Relaxed surfaces of Au2Zr (I4/mmm)

Miller indices refer to the conventional cell with roughly a = 3.6 Å, c = 8.8 Å. A slab's termination, or an adsorbate's site, needn't be the most stable one. Unless it was free, the lattice is the bulk crystal's, which may come from another functional.

A (110) slab (20 Au and 10 Zr atoms), relaxed in r2SCAN:
30
Lattice="5.0522 0 0 0 8.8193 0 0 0 25.1045" pbc="T T F"
Zr 0 0 7.513
Au 2.526 1.465 7.494
Au 0 2.945 7.494
Zr 2.526 4.41 7.513
Au 0 5.874 7.494
Au 2.526 7.355 7.494
Zr 2.526 0 9.968
Au 0 1.462 10.044
Au 2.526 2.948 10.044
Zr 0 4.41 9.968
Au 2.526 5.871 10.044
Au 0 7.357 10.044
Zr 0 0 12.552
Au 2.526 1.469 12.552
Au 0 2.941 12.552
Zr 2.526 4.41 12.552
Au 0 5.879 12.552
Au 2.526 7.35 12.552
Zr 2.526 0 15.137
Au 0 1.462 15.061
Au 2.526 2.948 15.061
Zr 0 4.41 15.137
Au 2.526 5.871 15.061
Au 0 7.357 15.061
Zr 0 0 17.592
Au 2.526 1.465 17.611
Au 0 2.945 17.611
Zr 2.526 4.41 17.592
Au 0 5.874 17.611
Au 2.526 7.355 17.611
